Relaxed surfaces of IrZnCu2 (R3m)

Miller indices refer to the conventional cell with roughly a = 2.6 Å, c = 25.1 Å. A slab's termination, or an adsorbate's site, needn't be the most stable one. Unless it was free, the lattice is the bulk crystal's, which may come from another functional.

A (0001) slab (2 Cu, 1 Ir and 1 Zn atoms), relaxed in RPBE with the first 2 atoms held:
4
Lattice="2.7199 0 0 -1.3599 2.3555 0 0 0 20.7292" pbc="T T F"
Cu 0 0 5.959
Cu 0 1.57 7.96
Ir 1.36 0.785 10.128
Zn 0 0 12.347

A (0001) slab with O added as an adsorbate (14 Cu, 7 Ir, 1 O and 7 Zn atoms), relaxed in RPBE with the first 14 atoms held:
29
Lattice="-1.3599 7.0664 0 -6.7996 2.3555 0 0 0 20.7292" pbc="T T F"
Cu 0 0 5.959
Cu -4.08 2.355 5.959
Cu -1.36 2.355 5.959
Cu -5.44 4.711 5.959
Cu -2.72 4.711 5.959
Cu -6.8 7.066 5.959
Cu -4.08 7.066 5.959
Cu -2.72 1.57 7.96
Cu -6.8 3.926 7.96
Cu -4.08 3.926 7.96
Cu -1.36 3.926 7.96
Cu -5.44 6.281 7.96
Cu -2.72 6.281 7.96
Cu -6.8 8.637 7.96
Ir -1.381 0.791 10.14
Ir -5.435 3.12 10.14
Ir -2.722 3.131 10.136
Ir -6.785 5.511 10.139
Ir -4.088 5.502 10.136
Ir -1.352 5.5 10.136
Ir -5.44 7.852 10.094
Zn -0.059 0.026 12.31
Zn -1.31 2.393 12.31
Zn -5.434 4.648 12.31
Zn -2.721 4.711 12.343
Zn -4.064 2.432 12.4
Zn -6.876 7.042 12.4
Zn -4.024 7.014 12.4
O -5.442 7.852 13.465

A (0001) slab with O added as an adsorbate (14 Cu, 7 Ir, 1 O and 7 Zn atoms), relaxed in RPBE with the first 14 atoms held:
29
Lattice="-1.3599 7.0664 0 -6.7996 2.3555 0 0 0 20.7292" pbc="T T F"
Zn 0 0 5.872
Zn -4.08 2.355 5.872
Zn -1.36 2.355 5.872
Zn -5.44 4.711 5.872
Zn -2.72 4.711 5.872
Zn -6.8 7.066 5.872
Zn -4.08 7.066 5.872
Ir -1.36 0.785 8.092
Ir -5.44 3.141 8.092
Ir -2.72 3.141 8.092
Ir -6.8 5.496 8.092
Ir -4.08 5.496 8.092
Ir -1.36 5.496 8.092
Ir -5.44 7.852 8.092
Cu -4.08 3.926 10.24
Cu -2.718 1.569 10.261
Cu -6.802 3.925 10.261
Cu -1.353 3.886 10.266
Cu -5.408 6.307 10.266
Cu -2.719 6.283 10.261
Cu -6.838 8.651 10.266
Cu -4.138 2.375 12.214
Cu -2.708 4.651 12.214
Cu -5.393 4.751 12.214
Cu -6.8 7.066 12.221
Cu -1.363 2.424 12.351
Cu -4.138 7.03 12.351
Cu -8.099 9.39 12.351
O -1.36 0.785 13.338

A (0001) slab with O added as an adsorbate (14 Cu, 7 Ir, 1 O and 7 Zn atoms), relaxed in RPBE with the first 14 atoms held:
29
Lattice="-1.3599 7.0664 0 -6.7996 2.3555 0 0 0 20.7292" pbc="T T F"
Cu 0 0 5.959
Cu -4.08 2.355 5.959
Cu -1.36 2.355 5.959
Cu -5.44 4.711 5.959
Cu -2.72 4.711 5.959
Cu -6.8 7.066 5.959
Cu -4.08 7.066 5.959
Cu -2.72 1.57 7.96
Cu -6.8 3.926 7.96
Cu -4.08 3.926 7.96
Cu -1.36 3.926 7.96
Cu -5.44 6.281 7.96
Cu -2.72 6.281 7.96
Cu -6.8 8.637 7.96
Ir -5.421 3.132 10.101
Ir -6.817 5.484 10.101
Ir -4.082 5.517 10.101
Ir -1.36 5.496 10.088
Ir -1.365 0.788 10.193
Ir -2.72 3.135 10.193
Ir -5.435 7.855 10.193
Zn -5.44 4.711 12.331
Zn -2.733 4.799 12.292
Zn -6.869 7.011 12.292
Zn -8.077 9.39 12.292
Zn -4.13 2.411 12.427
Zn -1.287 2.371 12.427
Zn -4.103 6.996 12.427
O -2.72 1.57 13.507

A (0001) slab with CO added as an adsorbate (1 C, 14 Cu, 7 Ir, 1 O and 7 Zn atoms), relaxed in RPBE with the first 14 atoms held:
30
Lattice="-1.3599 7.0664 0 -6.7996 2.3555 0 0 0 20.7292" pbc="T T F"
Zn 0 0 5.872
Zn -4.08 2.355 5.872
Zn -1.36 2.355 5.872
Zn -5.44 4.711 5.872
Zn -2.72 4.711 5.872
Zn -6.8 7.066 5.872
Zn -4.08 7.066 5.872
Ir -1.36 0.785 8.092
Ir -5.44 3.141 8.092
Ir -2.72 3.141 8.092
Ir -6.8 5.496 8.092
Ir -4.08 5.496 8.092
Ir -1.36 5.496 8.092
Ir -5.44 7.852 8.092
Cu -5.44 6.281 10.246
Cu -2.708 1.564 10.254
Cu -6.799 3.895 10.282
Cu -4.091 3.919 10.254
Cu -1.36 3.939 10.254
Cu -2.694 6.298 10.282
Cu -6.827 8.652 10.282
Cu -4.049 2.354 12.242
Cu -1.375 2.384 12.242
Cu -5.42 4.738 12.242
Cu -2.737 4.684 12.242
Cu -6.786 7.035 12.242
Cu -4.115 7.07 12.242
Cu -0.002 0.001 12.378
C -1.361 7.065 14.24
O -1.359 7.064 15.393

A (0001) slab with CO added as an adsorbate (1 C, 14 Cu, 7 Ir, 1 O and 7 Zn atoms), relaxed in RPBE with the first 14 atoms held:
30
Lattice="-1.3599 7.0664 0 -6.7996 2.3555 0 0 0 20.7292" pbc="T T F"
Zn 0 0 5.872
Zn -4.08 2.355 5.872
Zn -1.36 2.355 5.872
Zn -5.44 4.711 5.872
Zn -2.72 4.711 5.872
Zn -6.8 7.066 5.872
Zn -4.08 7.066 5.872
Ir -1.36 0.785 8.092
Ir -5.44 3.141 8.092
Ir -2.72 3.141 8.092
Ir -6.8 5.496 8.092
Ir -4.08 5.496 8.092
Ir -1.36 5.496 8.092
Ir -5.44 7.852 8.092
Cu -2.719 1.57 10.257
Cu -6.8 3.925 10.257
Cu -4.08 3.926 10.252
Cu -1.346 3.887 10.276
Cu -5.413 6.312 10.276
Cu -2.72 6.281 10.257
Cu -6.84 8.644 10.276
Cu -4.117 2.365 12.245
Cu -5.413 4.739 12.246
Cu -2.709 4.674 12.246
Cu -0.023 0.019 12.328
Cu -1.364 2.326 12.328
Cu -6.799 7.066 12.263
Cu -4.052 7.076 12.328
C -1.36 0.785 13.741
O -1.36 0.785 14.921

A (0001) slab with CO added as an adsorbate (1 C, 14 Cu, 7 Ir, 1 O and 7 Zn atoms), relaxed in RPBE with the first 14 atoms held:
30
Lattice="-1.3599 7.0664 0 -6.7996 2.3555 0 0 0 20.7292" pbc="T T F"
Zn 0 0 5.872
Zn -4.08 2.355 5.872
Zn -1.36 2.355 5.872
Zn -5.44 4.711 5.872
Zn -2.72 4.711 5.872
Zn -6.8 7.066 5.872
Zn -4.08 7.066 5.872
Ir -1.36 0.785 8.092
Ir -5.44 3.141 8.092
Ir -2.72 3.141 8.092
Ir -6.8 5.496 8.092
Ir -4.08 5.496 8.092
Ir -1.36 5.496 8.092
Ir -5.44 7.852 8.092
Cu -2.72 1.57 10.218
Cu -6.82 3.936 10.274
Cu -4.079 3.903 10.274
Cu -1.379 3.904 10.27
Cu -5.42 6.294 10.274
Cu -2.729 6.308 10.27
Cu -6.771 8.631 10.27
Cu -6.756 2.345 12.251
Cu -4.059 2.34 12.321
Cu -1.384 2.346 12.321
Cu -5.44 4.711 12.261
Cu -2.732 4.754 12.251
Cu -6.831 7.034 12.251
Cu -4.076 7.092 12.321
C -2.72 1.57 13.73
O -2.72 1.57 14.909
